Relaxed structures: P21/m TiS3(001) on Fm-3m KI(100)

3 cells of TiS3(001) on 2 of KI(100), with [100] along [011]; the film is strained by −0.6% and −2.9% in the plane and +1.4% along its normal. The learned potential PET-MAD placed the film on the substrate, for up to three pairs of terminations. DFT then relaxed up to 6 Å on each side of the interface, with the rest of the substrate held and the rest of the film rigid, and the same atoms of each slab alone.

The strained slab of P21/m TiS3(001) alone (54 S and 18 Ti atoms), relaxed in r2SCAN+rVV10:
72
Lattice="4.9589 0 0 0 9.9177 0 0 0 38.4" pbc="T T F"
S 2.889 1.837 7.48
S 4.925 1.83 7.475
S 2.889 5.142 7.48
S 4.925 5.136 7.475
S 2.889 8.448 7.48
S 4.925 8.442 7.475
Ti 3.909 0.18 9
Ti 3.909 3.486 9
Ti 3.909 6.792 9
S 1.429 0.18 9.892
S 1.429 3.486 9.892
S 1.429 6.792 9.892
S 3.91 1.833 10.798
S 3.91 5.139 10.798
S 3.91 8.445 10.798
Ti 1.43 1.832 11.688
Ti 1.43 5.138 11.688
Ti 1.43 8.443 11.688
S 0.419 0.202 13.224
S 2.451 0.162 13.209
S 0.419 3.507 13.224
S 2.451 3.468 13.209
S 0.419 6.813 13.224
S 2.451 6.774 13.209
S 1.755 1.841 16.337
S 3.786 1.817 16.311
S 1.755 5.146 16.337
S 3.786 5.123 16.311
S 3.786 8.429 16.311
S 1.755 8.452 16.337
Ti 2.779 0.177 17.853
Ti 2.779 3.483 17.853
Ti 2.779 6.789 17.853
S 0.297 0.179 18.753
S 0.297 3.485 18.753
S 0.297 6.791 18.753
S 2.777 1.829 19.649
S 2.777 5.135 19.649
S 2.777 8.441 19.649
Ti 0.299 1.832 20.55
Ti 0.299 5.138 20.55
Ti 0.299 8.443 20.55
S 1.321 0.162 22.07
S 4.247 0.202 22.085
S 1.321 3.468 22.07
S 4.247 3.507 22.085
S 1.321 6.774 22.07
S 4.247 6.813 22.085
S 0.624 1.841 25.199
S 2.656 1.817 25.173
S 0.624 5.146 25.199
S 2.656 5.123 25.173
S 2.656 8.429 25.173
S 0.624 8.452 25.199
Ti 1.649 0.177 26.714
Ti 1.649 3.483 26.714
Ti 1.649 6.789 26.714
S 4.129 0.177 27.608
S 4.129 3.483 27.608
S 4.129 6.789 27.608
S 1.65 1.829 28.496
S 1.65 5.135 28.496
S 1.65 8.441 28.496
Ti 4.13 1.831 29.396
Ti 4.13 5.137 29.396
Ti 4.13 8.443 29.396
S 0.185 0.168 30.922
S 3.111 0.185 30.916
S 0.185 3.474 30.922
S 3.111 3.491 30.916
S 0.185 6.78 30.922
S 3.111 6.797 30.916
